Relaxed structures from a DFT study of O at the coincidence interface of Mo(110) with Si-terminated 3C-SiC(111)

They can include metastable forms and reference structures, such as a clean host or a free molecule. Learned potentials proposed many of the starting structures, and made any amorphous part.

A slab (C40Mo69OSi40, net moment 2 μB), relaxed in r2SCAN with the first 32 atoms held:
150
Lattice="-2.7286 7.7175 0 -10.9142 0 0 0 0 34.14" pbc="T T F"
Si -5.492 0.038 13.994
Si -0.035 0.038 13.994
Si -10.912 3.148 14.042
Si -5.455 3.148 14.042
Si -8.202 4.701 14.045
Si -2.745 4.701 14.045
Si -10.917 6.227 13.978
Si -5.46 6.227 13.978
Si -8.182 1.572 14.055
Si -2.725 1.572 14.055
C -7.278 0.025 14.513
C -1.821 0.025 14.513
C -10.006 4.699 14.537
C -4.549 4.699 14.537
C -12.711 6.24 14.628
C -7.254 6.24 14.628
C -7.26 3.145 14.731
C -1.803 3.145 14.731
C -10.028 1.592 14.758
C -4.571 1.592 14.758
Mo -12.339 5.031 16.548
Mo -6.882 5.031 16.548
Mo -11.343 2.441 16.65
Mo -8.581 2.448 16.601
Mo -5.886 2.441 16.65
Mo -3.124 2.448 16.601
Mo -13.046 7.61 16.584
Mo -10.358 7.602 16.65
Mo -7.589 7.61 16.584
Mo -4.901 7.602 16.65
Mo -9.587 5.02 16.657
Mo -4.13 5.02 16.657
Si -5.511 0.049 6.502
Si -0.054 0.049 6.502
Si -8.242 1.587 6.505
Si -2.785 1.587 6.505
Si -10.97 3.136 6.501
Si -5.512 3.136 6.501
Si -8.239 4.677 6.5
Si -2.782 4.677 6.5
Si -10.966 6.224 6.502
Si -5.509 6.224 6.502
C -7.318 0.047 7.099
C -1.861 0.047 7.099
C -10.051 1.594 7.099
C -4.594 1.594 7.099
C -7.324 3.131 7.096
C -1.867 3.131 7.096
C -10.049 4.68 7.095
C -4.592 4.68 7.095
C -12.776 6.221 7.095
C -7.319 6.221 7.094
Si -7.311 0.047 8.999
Si -1.854 0.047 8.999
Si -10.044 1.594 9.001
Si -4.587 1.594 9.001
Si -7.317 3.132 8.998
Si -1.86 3.132 8.998
Si -10.041 4.679 8.997
Si -4.584 4.679 8.997
Si -12.766 6.221 8.997
Si -7.309 6.221 8.996
C -9.122 0.054 9.606
C -3.665 0.054 9.605
C -6.401 1.59 9.62
C -0.944 1.591 9.62
C -9.128 3.138 9.62
C -3.671 3.138 9.62
C -11.852 4.671 9.606
C -6.395 4.671 9.606
C -9.117 6.221 9.612
C -3.66 6.221 9.612
Si -9.112 0.05 11.498
Si -3.655 0.05 11.498
Si -6.395 1.593 11.516
Si -0.937 1.593 11.516
Si -9.121 3.14 11.52
Si -3.664 3.14 11.52
Si -11.844 4.675 11.501
Si -6.387 4.675 11.501
Si -9.115 6.217 11.507
Si -3.658 6.217 11.507
C -10.914 0.053 12.111
C -5.456 0.053 12.111
C -8.213 1.605 12.144
C -2.756 1.604 12.143
C -10.937 3.124 12.139
C -5.48 3.124 12.139
C -8.185 4.675 12.132
C -2.728 4.675 12.132
C -10.934 6.219 12.082
C -5.477 6.219 12.082
Mo -9.496 1.162 18.832
Mo -6.762 1.178 18.793
Mo -4.042 1.16 18.836
Mo -1.305 1.177 18.789
Mo -10.442 3.725 18.788
Mo -7.706 3.747 18.819
Mo -4.986 3.727 18.786
Mo -2.25 3.747 18.82
Mo -11.346 6.297 18.823
Mo -8.591 6.312 18.836
Mo -5.892 6.3 18.828
Mo -3.131 6.316 18.838
Mo -8.601 2.447 21.038
Mo -11.334 2.458 21.034
Mo -5.871 2.451 21.04
Mo -3.147 2.451 21.018
Mo -12.235 5.022 21.046
Mo -9.51 5.038 21.048
Mo -6.782 5.021 21.031
Mo -13.156 7.594 21.017
Mo -7.708 7.605 21.043
Mo -4.058 5.022 21.056
Mo -10.425 7.584 21.058
Mo -4.964 7.591 21.063
Mo -5.885 6.316 23.238
Mo -9.517 1.16 23.268
Mo -6.775 1.156 23.286
Mo -4.074 1.166 23.272
Mo -1.333 1.163 23.261
Mo -7.7 3.731 23.254
Mo -4.967 3.735 23.268
Mo -2.236 3.743 23.279
Mo -10.429 3.754 23.264
Mo -11.329 6.322 23.273
Mo -8.602 6.3 23.285
Mo -3.139 6.293 23.272
Mo -8.626 2.431 25.428
Mo -4.959 7.614 25.426
Mo -11.322 2.452 25.477
Mo -5.916 2.461 25.545
Mo -3.178 2.48 25.527
Mo -9.506 5.018 25.516
Mo -6.785 5.022 25.48
Mo -4.095 5.048 25.511
Mo -13.139 7.569 25.509
Mo -10.403 7.598 25.527
Mo -7.662 7.585 25.541
Mo -12.226 5.012 25.556
Mo -6.838 1.291 27.532
Mo -10.365 3.622 27.546
Mo -2.234 3.761 27.522
Mo -3.976 1.047 27.567
Mo -1.336 1.117 27.584
Mo -9.566 1.274 27.584
Mo -3.24 6.317 27.552
Mo -7.64 3.764 27.656
Mo -5.887 6.289 27.67
O -6.752 4.997 28.785

A slab (C40Mo70OSi40, net moment 1.9 μB), relaxed in r2SCAN with the first 32 atoms held:
151
Lattice="-2.7286 7.7175 0 -10.9142 0 0 0 0 34.14" pbc="T T F"
Si -5.492 0.038 13.994
Si -0.035 0.038 13.994
Si -10.912 3.148 14.042
Si -5.455 3.148 14.042
Si -8.202 4.701 14.045
Si -2.745 4.701 14.045
Si -10.917 6.227 13.978
Si -5.46 6.227 13.978
Si -8.182 1.572 14.055
Si -2.725 1.572 14.055
C -7.278 0.025 14.513
C -1.821 0.025 14.513
C -10.006 4.699 14.537
C -4.549 4.699 14.537
C -12.711 6.24 14.628
C -7.254 6.24 14.628
C -7.26 3.145 14.731
C -1.803 3.145 14.731
C -10.028 1.592 14.758
C -4.571 1.592 14.758
Mo -12.339 5.031 16.548
Mo -6.882 5.031 16.548
Mo -11.343 2.441 16.65
Mo -8.581 2.448 16.601
Mo -5.886 2.441 16.65
Mo -3.124 2.448 16.601
Mo -13.046 7.61 16.584
Mo -10.358 7.602 16.65
Mo -7.589 7.61 16.584
Mo -4.901 7.602 16.65
Mo -9.587 5.02 16.657
Mo -4.13 5.02 16.657
O -3.991 6.756 5.322
Si -8.258 1.555 6.446
Si -8.208 4.684 6.445
Si -5.487 0.07 6.461
Si -10.98 3.124 6.462
Si -5.52 3.154 6.501
Si -2.766 4.648 6.508
Si -10.983 6.223 6.484
Si -5.239 6.334 6.51
Si -3.004 7.602 6.518
Si -2.782 1.587 6.604
C -7.202 6.244 6.945
C -10.12 1.501 6.951
C -7.306 0.035 7.069
C -4.605 1.616 7.111
C -7.344 3.118 7.067
C -1.849 3.129 7.12
C -10.036 4.676 7.056
C -4.572 4.685 7.103
C -12.796 6.208 7.098
C -1.907 0.13 7.363
Si -10.068 1.563 8.944
Si -7.269 6.228 8.936
Si -7.306 0.044 8.969
Si -4.595 1.599 9.013
Si -7.326 3.126 8.97
Si -1.85 3.135 9.017
Si -10.035 4.675 8.96
Si -4.578 4.679 9.006
Si -12.77 6.217 9
Si -1.872 0.075 9.154
C -9.121 0.051 9.584
C -3.694 0.057 9.649
C -6.411 1.59 9.611
C -9.142 3.118 9.572
C -3.667 3.139 9.627
C -11.843 4.676 9.602
C -6.396 4.669 9.583
C -9.094 6.217 9.56
C -3.659 6.217 9.65
C -0.929 1.61 9.669
Si -3.675 0.046 11.522
Si -9.11 0.053 11.486
Si -6.401 1.594 11.51
Si -0.924 1.605 11.543
Si -9.126 3.133 11.497
Si -3.662 3.139 11.525
Si -11.836 4.678 11.498
Si -6.391 4.674 11.487
Si -9.105 6.215 11.481
Si -3.653 6.209 11.529
C -10.908 0.052 12.117
C -5.469 0.052 12.116
C -8.216 1.606 12.136
C -2.756 1.603 12.149
C -10.929 3.133 12.147
C -5.482 3.124 12.134
C -8.188 4.67 12.113
C -2.72 4.67 12.139
C -10.926 6.224 12.068
C -5.481 6.215 12.086
Mo -9.497 1.159 18.832
Mo -6.761 1.178 18.796
Mo -4.041 1.159 18.834
Mo -1.303 1.176 18.792
Mo -10.442 3.724 18.787
Mo -7.707 3.745 18.821
Mo -4.987 3.726 18.783
Mo -2.249 3.744 18.822
Mo -11.347 6.298 18.824
Mo -8.593 6.312 18.837
Mo -5.893 6.298 18.826
Mo -3.132 6.312 18.839
Mo -11.334 2.449 21.038
Mo -8.605 2.449 21.036
Mo -5.873 2.449 21.038
Mo -3.148 2.449 21.014
Mo -12.23 5.014 21.046
Mo -6.783 5.02 21.03
Mo -13.15 7.592 21.026
Mo -7.703 7.598 21.042
Mo -9.513 5.034 21.053
Mo -4.054 5.027 21.052
Mo -10.424 7.583 21.06
Mo -4.969 7.591 21.059
Mo -6.787 1.146 23.275
Mo -9.515 1.163 23.275
Mo -4.066 1.153 23.276
Mo -1.329 1.164 23.25
Mo -10.421 3.749 23.279
Mo -7.695 3.733 23.274
Mo -4.964 3.73 23.255
Mo -2.23 3.743 23.274
Mo -11.333 6.316 23.286
Mo -8.605 6.296 23.288
Mo -5.884 6.309 23.254
Mo -3.14 6.304 23.256
Mo -8.604 2.447 25.472
Mo -5.893 2.442 25.495
Mo -3.147 2.447 25.511
Mo -11.318 2.454 25.494
Mo -12.247 5.031 25.541
Mo -9.526 5.025 25.523
Mo -6.798 5.025 25.505
Mo -4.066 5.024 25.479
Mo -13.14 7.586 25.504
Mo -10.414 7.587 25.524
Mo -7.693 7.58 25.541
Mo -4.959 7.588 25.48
Mo -1.295 1.117 27.63
Mo -9.602 1.224 27.611
Mo -4.002 1.181 27.568
Mo -6.819 1.292 27.572
Mo -10.395 3.6 27.568
Mo -7.604 3.67 27.614
Mo -2.294 3.713 27.569
Mo -5.003 3.776 27.631
Mo -5.766 6.285 27.634
Mo -3.259 6.328 27.633

A slab (C40Mo70OSi40, net moment 2 μB), relaxed in r2SCAN with the first 32 atoms held:
151
Lattice="-2.7286 7.7175 0 -10.9142 0 0 0 0 34.14" pbc="T T F"
Si -5.492 0.038 13.994
Si -0.035 0.038 13.994
Si -10.912 3.148 14.042
Si -5.455 3.148 14.042
Si -8.202 4.701 14.045
Si -2.745 4.701 14.045
Si -10.917 6.227 13.978
Si -5.46 6.227 13.978
Si -8.182 1.572 14.055
Si -2.725 1.572 14.055
C -7.278 0.025 14.513
C -1.821 0.025 14.513
C -10.006 4.699 14.537
C -4.549 4.699 14.537
C -12.711 6.24 14.628
C -7.254 6.24 14.628
C -7.26 3.145 14.731
C -1.803 3.145 14.731
C -10.028 1.592 14.758
C -4.571 1.592 14.758
Mo -12.339 5.031 16.548
Mo -6.882 5.031 16.548
Mo -11.343 2.441 16.65
Mo -8.581 2.448 16.601
Mo -5.886 2.441 16.65
Mo -3.124 2.448 16.601
Mo -13.046 7.61 16.584
Mo -10.358 7.602 16.65
Mo -7.589 7.61 16.584
Mo -4.901 7.602 16.65
Mo -9.587 5.02 16.657
Mo -4.13 5.02 16.657
Si -5.511 0.048 6.503
Si -0.054 0.049 6.503
Si -8.242 1.587 6.505
Si -2.785 1.587 6.505
Si -10.969 3.136 6.502
Si -5.512 3.136 6.502
Si -8.239 4.677 6.5
Si -2.781 4.677 6.501
Si -10.966 6.224 6.502
Si -5.509 6.224 6.502
C -7.318 0.047 7.099
C -1.861 0.047 7.099
C -10.051 1.594 7.099
C -4.594 1.594 7.099
C -7.324 3.131 7.096
C -1.867 3.131 7.096
C -10.049 4.68 7.096
C -4.592 4.68 7.095
C -12.776 6.221 7.095
C -7.318 6.221 7.095
Si -7.311 0.047 8.999
Si -1.854 0.047 8.999
Si -10.044 1.594 9.001
Si -4.587 1.594 9.001
Si -7.317 3.132 8.998
Si -1.86 3.132 8.998
Si -10.041 4.679 8.997
Si -4.584 4.679 8.997
Si -12.766 6.221 8.997
Si -7.309 6.221 8.997
C -9.122 0.054 9.606
C -3.665 0.054 9.606
C -6.401 1.59 9.62
C -0.944 1.59 9.62
C -9.128 3.137 9.62
C -3.671 3.137 9.62
C -11.852 4.671 9.606
C -6.395 4.671 9.606
C -9.117 6.221 9.612
C -3.66 6.221 9.612
Si -3.655 0.05 11.498
Si -9.112 0.05 11.498
Si -6.395 1.593 11.516
Si -0.937 1.593 11.516
Si -9.121 3.14 11.52
Si -3.664 3.14 11.52
Si -11.844 4.675 11.501
Si -6.387 4.675 11.501
Si -9.115 6.217 11.507
Si -3.658 6.217 11.507
C -10.913 0.053 12.112
C -5.456 0.053 12.111
C -8.213 1.605 12.144
C -2.756 1.604 12.144
C -10.937 3.124 12.139
C -5.48 3.124 12.139
C -8.185 4.675 12.132
C -2.728 4.674 12.132
C -10.934 6.219 12.082
C -5.477 6.219 12.082
Mo -9.495 1.16 18.833
Mo -6.76 1.178 18.796
Mo -4.041 1.16 18.836
Mo -1.302 1.178 18.791
Mo -10.44 3.724 18.786
Mo -7.705 3.746 18.822
Mo -4.985 3.726 18.783
Mo -2.248 3.745 18.821
Mo -11.345 6.298 18.823
Mo -8.59 6.313 18.837
Mo -5.892 6.3 18.828
Mo -3.13 6.313 18.838
Mo -8.6 2.449 21.036
Mo -3.146 2.449 21.017
Mo -11.33 2.452 21.035
Mo -5.871 2.45 21.042
Mo -12.228 5.016 21.041
Mo -6.779 5.023 21.032
Mo -13.147 7.596 21.022
Mo -7.702 7.603 21.045
Mo -9.509 5.037 21.052
Mo -4.052 5.028 21.052
Mo -10.419 7.587 21.062
Mo -4.965 7.592 21.061
Mo -6.787 1.146 23.288
Mo -9.512 1.16 23.272
Mo -4.069 1.154 23.289
Mo -1.323 1.163 23.252
Mo -7.692 3.735 23.271
Mo -4.961 3.73 23.255
Mo -2.227 3.741 23.27
Mo -10.421 3.752 23.27
Mo -11.332 6.322 23.278
Mo -8.602 6.301 23.288
Mo -5.885 6.316 23.257
Mo -3.132 6.295 23.256
Mo -11.316 2.451 25.485
Mo -8.618 2.459 25.458
Mo -5.888 2.467 25.509
Mo -3.139 2.451 25.521
Mo -12.244 5.028 25.537
Mo -9.526 5.042 25.503
Mo -6.778 5.042 25.496
Mo -4.067 5.031 25.468
Mo -13.127 7.585 25.507
Mo -10.413 7.602 25.549
Mo -4.945 7.581 25.468
Mo -7.685 7.593 25.578
Mo -3.895 1.099 27.636
Mo -1.287 1.115 27.627
Mo -9.567 1.222 27.601
Mo -6.874 1.432 27.64
Mo -10.413 3.628 27.564
Mo -2.28 3.719 27.556
Mo -7.756 3.78 27.55
Mo -3.249 6.299 27.616
Mo -4.985 3.72 27.693
Mo -5.75 6.243 27.658
O -5.282 1.966 28.795

A slab (C40Mo70OSi40, net moment 2 μB), relaxed in r2SCAN with the first 32 atoms held:
151
Lattice="-2.7286 7.7175 0 -10.9142 0 0 0 0 34.14" pbc="T T F"
Si -5.492 0.038 13.994
Si -0.035 0.038 13.994
Si -10.912 3.148 14.042
Si -5.455 3.148 14.042
Si -8.202 4.701 14.045
Si -2.745 4.701 14.045
Si -10.917 6.227 13.978
Si -5.46 6.227 13.978
Si -8.182 1.572 14.055
Si -2.725 1.572 14.055
C -7.278 0.025 14.513
C -1.821 0.025 14.513
C -10.006 4.699 14.537
C -4.549 4.699 14.537
C -12.711 6.24 14.628
C -7.254 6.24 14.628
C -7.26 3.145 14.731
C -1.803 3.145 14.731
C -10.028 1.592 14.758
C -4.571 1.592 14.758
Mo -12.339 5.031 16.548
Mo -6.882 5.031 16.548
Mo -11.343 2.441 16.65
Mo -8.581 2.448 16.601
Mo -5.886 2.441 16.65
Mo -3.124 2.448 16.601
Mo -13.046 7.61 16.584
Mo -10.358 7.602 16.65
Mo -7.589 7.61 16.584
Mo -4.901 7.602 16.65
Mo -9.587 5.02 16.657
Mo -4.13 5.02 16.657
Si -5.511 0.048 6.502
Si -0.054 0.048 6.502
Si -8.242 1.587 6.505
Si -2.785 1.587 6.505
Si -10.969 3.136 6.501
Si -5.512 3.136 6.501
Si -8.239 4.677 6.5
Si -2.782 4.677 6.5
Si -10.966 6.224 6.502
Si -5.509 6.224 6.502
C -7.318 0.047 7.099
C -1.861 0.047 7.099
C -10.051 1.594 7.099
C -4.594 1.594 7.099
C -7.324 3.131 7.096
C -1.867 3.131 7.096
C -10.049 4.68 7.095
C -4.592 4.68 7.095
C -12.776 6.221 7.095
C -7.318 6.221 7.094
Si -7.311 0.047 8.999
Si -1.854 0.047 8.999
Si -10.044 1.594 9.001
Si -4.587 1.594 9.001
Si -7.317 3.132 8.998
Si -1.86 3.132 8.998
Si -10.041 4.679 8.997
Si -4.584 4.679 8.997
Si -12.766 6.221 8.996
Si -7.309 6.221 8.996
C -9.122 0.054 9.606
C -3.665 0.054 9.605
C -6.401 1.59 9.62
C -0.944 1.59 9.62
C -9.128 3.137 9.62
C -3.671 3.137 9.62
C -11.852 4.671 9.606
C -6.395 4.671 9.606
C -9.117 6.221 9.612
C -3.66 6.221 9.612
Si -3.655 0.05 11.498
Si -9.112 0.05 11.498
Si -6.395 1.593 11.516
Si -0.937 1.593 11.516
Si -9.121 3.14 11.52
Si -3.664 3.14 11.52
Si -11.844 4.675 11.501
Si -6.387 4.675 11.5
Si -9.115 6.217 11.507
Si -3.658 6.217 11.507
C -10.913 0.053 12.111
C -5.456 0.053 12.111
C -8.213 1.605 12.144
C -2.756 1.604 12.143
C -10.937 3.124 12.139
C -5.48 3.124 12.139
C -8.185 4.675 12.132
C -2.728 4.674 12.132
C -10.934 6.219 12.082
C -5.477 6.219 12.082
Mo -9.496 1.16 18.833
Mo -6.762 1.178 18.796
Mo -4.042 1.158 18.834
Mo -1.302 1.176 18.792
Mo -10.441 3.725 18.784
Mo -7.706 3.745 18.821
Mo -4.987 3.726 18.781
Mo -2.25 3.744 18.82
Mo -11.348 6.298 18.825
Mo -8.593 6.312 18.836
Mo -5.893 6.299 18.826
Mo -3.133 6.313 18.838
Mo -8.604 2.449 21.036
Mo -5.871 2.449 21.038
Mo -11.335 2.452 21.039
Mo -3.148 2.451 21.015
Mo -12.229 5.019 21.039
Mo -6.782 5.021 21.031
Mo -13.149 7.594 21.027
Mo -7.703 7.601 21.044
Mo -9.513 5.036 21.051
Mo -4.051 5.029 21.051
Mo -10.422 7.588 21.063
Mo -4.969 7.593 21.059
Mo -1.323 1.163 23.249
Mo -6.788 1.147 23.284
Mo -9.513 1.163 23.276
Mo -4.066 1.151 23.28
Mo -7.694 3.735 23.271
Mo -4.967 3.729 23.256
Mo -2.233 3.738 23.278
Mo -10.422 3.752 23.276
Mo -11.336 6.317 23.284
Mo -8.607 6.297 23.279
Mo -5.879 6.311 23.255
Mo -3.141 6.303 23.256
Mo -5.876 2.442 25.498
Mo -11.309 2.457 25.495
Mo -8.6 2.458 25.472
Mo -3.123 2.454 25.494
Mo -12.242 5.035 25.54
Mo -9.522 5.035 25.511
Mo -6.801 5.033 25.484
Mo -4.065 5.024 25.482
Mo -13.133 7.589 25.511
Mo -10.412 7.593 25.541
Mo -7.674 7.602 25.532
Mo -4.959 7.6 25.491
Mo -1.315 1.129 27.644
Mo -9.578 1.232 27.599
Mo -10.407 3.611 27.565
Mo -7.639 3.715 27.593
Mo -2.295 3.661 27.558
Mo -5.011 3.784 27.592
Mo -5.73 6.265 27.641
Mo -3.249 6.317 27.627
Mo -4.007 1.108 27.694
Mo -6.851 1.299 27.676
O -5.452 0.788 28.91

A slab (C40Mo70OSi40, net moment 1.9 μB), relaxed in r2SCAN with the first 32 atoms held:
151
Lattice="-2.7286 7.7175 0 -10.9142 0 0 0 0 34.14" pbc="T T F"
Si -5.492 0.038 13.994
Si -0.035 0.038 13.994
Si -10.912 3.148 14.042
Si -5.455 3.148 14.042
Si -8.202 4.701 14.045
Si -2.745 4.701 14.045
Si -10.917 6.227 13.978
Si -5.46 6.227 13.978
Si -8.182 1.572 14.055
Si -2.725 1.572 14.055
C -7.278 0.025 14.513
C -1.821 0.025 14.513
C -10.006 4.699 14.537
C -4.549 4.699 14.537
C -12.711 6.24 14.628
C -7.254 6.24 14.628
C -7.26 3.145 14.731
C -1.803 3.145 14.731
C -10.028 1.592 14.758
C -4.571 1.592 14.758
Mo -12.339 5.031 16.548
Mo -6.882 5.031 16.548
Mo -11.343 2.441 16.65
Mo -8.581 2.448 16.601
Mo -5.886 2.441 16.65
Mo -3.124 2.448 16.601
Mo -13.046 7.61 16.584
Mo -10.358 7.602 16.65
Mo -7.589 7.61 16.584
Mo -4.901 7.602 16.65
Mo -9.587 5.02 16.657
Mo -4.13 5.02 16.657
Si -5.511 0.048 6.502
Si -0.053 0.048 6.502
Si -8.242 1.587 6.505
Si -2.785 1.587 6.505
Si -10.969 3.136 6.501
Si -5.512 3.136 6.501
Si -8.239 4.677 6.5
Si -2.781 4.677 6.5
Si -10.966 6.224 6.502
Si -5.509 6.224 6.502
C -7.318 0.047 7.099
C -1.861 0.047 7.099
C -10.051 1.593 7.099
C -4.594 1.593 7.099
C -7.324 3.131 7.096
C -1.866 3.131 7.096
C -10.049 4.68 7.095
C -4.592 4.68 7.095
C -12.775 6.221 7.094
C -7.318 6.221 7.094
Si -7.311 0.047 8.998
Si -1.854 0.047 8.998
Si -10.044 1.594 9.001
Si -4.587 1.594 9.001
Si -7.317 3.132 8.998
Si -1.86 3.132 8.998
Si -10.041 4.679 8.997
Si -4.584 4.679 8.997
Si -12.766 6.221 8.996
Si -7.309 6.221 8.996
C -9.122 0.053 9.605
C -3.665 0.053 9.605
C -6.401 1.59 9.619
C -0.944 1.59 9.62
C -9.128 3.137 9.62
C -3.671 3.137 9.62
C -11.852 4.671 9.606
C -6.395 4.671 9.606
C -9.117 6.221 9.611
C -3.66 6.221 9.612
Si -9.112 0.05 11.498
Si -3.655 0.05 11.498
Si -6.394 1.593 11.516
Si -0.937 1.593 11.516
Si -9.121 3.14 11.52
Si -3.663 3.14 11.52
Si -11.844 4.674 11.501
Si -6.387 4.674 11.5
Si -9.115 6.217 11.507
Si -3.658 6.217 11.507
C -10.913 0.052 12.111
C -5.456 0.052 12.111
C -8.213 1.604 12.144
C -2.756 1.604 12.143
C -10.936 3.124 12.139
C -5.48 3.124 12.139
C -8.185 4.675 12.132
C -2.728 4.674 12.132
C -10.934 6.219 12.082
C -5.477 6.219 12.082
Mo -9.494 1.164 18.832
Mo -6.76 1.182 18.796
Mo -4.04 1.163 18.833
Mo -1.3 1.179 18.791
Mo -10.439 3.728 18.787
Mo -7.704 3.749 18.822
Mo -4.986 3.73 18.783
Mo -2.247 3.749 18.819
Mo -11.343 6.303 18.825
Mo -8.59 6.316 18.837
Mo -5.891 6.303 18.825
Mo -3.129 6.316 18.837
Mo -11.329 2.455 21.037
Mo -8.602 2.456 21.037
Mo -5.87 2.455 21.038
Mo -3.146 2.456 21.012
Mo -12.228 5.023 21.046
Mo -6.782 5.025 21.034
Mo -4.053 5.033 21.047
Mo -13.146 7.6 21.027
Mo -7.701 7.603 21.045
Mo -9.509 5.038 21.054
Mo -10.42 7.592 21.062
Mo -4.966 7.596 21.056
Mo -1.326 1.176 23.245
Mo -9.51 1.175 23.279
Mo -6.79 1.162 23.28
Mo -4.058 1.16 23.273
Mo -7.687 3.745 23.285
Mo -4.961 3.745 23.252
Mo -10.408 3.759 23.282
Mo -2.229 3.756 23.264
Mo -11.322 6.327 23.282
Mo -8.595 6.307 23.289
Mo -5.875 6.313 23.255
Mo -3.139 6.327 23.254
Mo -5.868 2.443 25.486
Mo -11.332 2.46 25.484
Mo -8.614 2.457 25.523
Mo -3.144 2.458 25.491
Mo -9.533 5.033 25.53
Mo -6.789 5.02 25.533
Mo -4.06 5.034 25.486
Mo -12.249 5.054 25.501
Mo -13.124 7.594 25.499
Mo -10.421 7.591 25.525
Mo -7.689 7.58 25.517
Mo -4.952 7.595 25.484
Mo -6.661 1.223 27.549
Mo -1.28 1.144 27.61
Mo -3.978 1.199 27.566
Mo -10.547 3.716 27.591
Mo -2.274 3.739 27.557
Mo -5.743 6.289 27.635
Mo -3.221 6.354 27.623
Mo -9.605 1.355 27.689
Mo -7.528 3.566 27.707
Mo -4.961 3.783 27.66
O -9.102 3.099 28.856

A slab (C40Mo70OSi40, net moment 2 μB), relaxed in r2SCAN with the first 32 atoms held:
151
Lattice="-2.7286 7.7175 0 -10.9142 0 0 0 0 34.14" pbc="T T F"
Si -5.492 0.038 13.994
Si -0.035 0.038 13.994
Si -10.912 3.148 14.042
Si -5.455 3.148 14.042
Si -8.202 4.701 14.045
Si -2.745 4.701 14.045
Si -10.917 6.227 13.978
Si -5.46 6.227 13.978
Si -8.182 1.572 14.055
Si -2.725 1.572 14.055
C -7.278 0.025 14.513
C -1.821 0.025 14.513
C -10.006 4.699 14.537
C -4.549 4.699 14.537
C -12.711 6.24 14.628
C -7.254 6.24 14.628
C -7.26 3.145 14.731
C -1.803 3.145 14.731
C -10.028 1.592 14.758
C -4.571 1.592 14.758
Mo -12.339 5.031 16.548
Mo -6.882 5.031 16.548
Mo -11.343 2.441 16.65
Mo -8.581 2.448 16.601
Mo -5.886 2.441 16.65
Mo -3.124 2.448 16.601
Mo -13.046 7.61 16.584
Mo -10.358 7.602 16.65
Mo -7.589 7.61 16.584
Mo -4.901 7.602 16.65
Mo -9.587 5.02 16.657
Mo -4.13 5.02 16.657
Si -5.511 0.048 6.502
Si -0.054 0.048 6.502
Si -8.242 1.587 6.505
Si -2.785 1.587 6.505
Si -10.97 3.136 6.501
Si -5.512 3.136 6.501
Si -8.239 4.677 6.5
Si -2.782 4.677 6.5
Si -10.966 6.224 6.502
Si -5.509 6.224 6.502
C -7.318 0.047 7.099
C -1.861 0.047 7.099
C -10.051 1.593 7.099
C -4.594 1.593 7.099
C -7.324 3.131 7.096
C -1.867 3.131 7.096
C -10.049 4.68 7.095
C -4.592 4.68 7.095
C -12.776 6.221 7.094
C -7.319 6.221 7.094
Si -7.311 0.047 8.999
Si -1.854 0.047 8.998
Si -10.044 1.594 9.001
Si -4.587 1.594 9.001
Si -7.317 3.132 8.998
Si -1.86 3.132 8.998
Si -10.041 4.679 8.997
Si -4.584 4.679 8.997
Si -12.766 6.221 8.996
Si -7.309 6.221 8.996
C -9.122 0.053 9.605
C -3.665 0.053 9.605
C -6.401 1.59 9.619
C -0.944 1.59 9.619
C -9.128 3.137 9.62
C -3.671 3.137 9.62
C -11.852 4.671 9.606
C -6.395 4.671 9.606
C -9.117 6.221 9.611
C -3.66 6.221 9.611
Si -9.112 0.05 11.498
Si -3.655 0.05 11.498
Si -6.395 1.593 11.516
Si -0.937 1.593 11.516
Si -9.121 3.14 11.52
Si -3.664 3.14 11.52
Si -11.844 4.674 11.501
Si -6.387 4.675 11.5
Si -9.115 6.217 11.507
Si -3.658 6.217 11.507
C -10.913 0.052 12.111
C -5.456 0.052 12.111
C -8.213 1.604 12.144
C -2.756 1.604 12.143
C -10.937 3.123 12.139
C -5.48 3.124 12.139
C -8.185 4.675 12.132
C -2.728 4.674 12.132
C -10.934 6.219 12.082
C -5.477 6.219 12.082
Mo -9.496 1.161 18.832
Mo -6.761 1.18 18.797
Mo -4.044 1.161 18.834
Mo -1.302 1.178 18.792
Mo -10.442 3.727 18.784
Mo -7.707 3.745 18.823
Mo -4.988 3.728 18.781
Mo -2.248 3.746 18.821
Mo -11.346 6.3 18.824
Mo -8.594 6.314 18.837
Mo -5.895 6.302 18.824
Mo -3.133 6.314 18.838
Mo -11.332 2.45 21.039
Mo -5.875 2.45 21.041
Mo -8.607 2.451 21.036
Mo -3.153 2.452 21.01
Mo -12.229 5.015 21.04
Mo -6.787 5.024 21.034
Mo -4.058 5.031 21.046
Mo -13.148 7.595 21.027
Mo -7.706 7.6 21.043
Mo -9.516 5.038 21.057
Mo -10.426 7.585 21.065
Mo -4.972 7.597 21.056
Mo -1.332 1.175 23.242
Mo -3.148 6.31 23.242
Mo -6.796 1.147 23.282
Mo -9.499 1.165 23.284
Mo -4.067 1.159 23.274
Mo -7.69 3.74 23.271
Mo -4.964 3.738 23.252
Mo -10.414 3.751 23.283
Mo -2.231 3.754 23.26
Mo -11.333 6.326 23.293
Mo -8.614 6.313 23.3
Mo -5.888 6.316 23.251
Mo -8.583 2.448 25.485
Mo -11.324 2.476 25.491
Mo -5.868 2.458 25.474
Mo -3.143 2.46 25.502
Mo -12.256 5.039 25.513
Mo -9.528 5.016 25.51
Mo -6.795 5.039 25.505
Mo -4.068 5.039 25.469
Mo -13.185 7.593 25.466
Mo -7.703 7.597 25.542
Mo -4.962 7.604 25.48
Mo -10.412 7.54 25.635
Mo -9.605 1.17 27.543
Mo -3.995 1.233 27.573
Mo -1.278 1.156 27.635
Mo -6.676 1.364 27.641
Mo -10.427 3.641 27.558
Mo -7.58 3.703 27.602
Mo -2.287 3.73 27.561
Mo -4.974 3.836 27.64
Mo -5.73 6.309 27.645
Mo -3.251 6.355 27.631
O -10.746 7.662 27.815
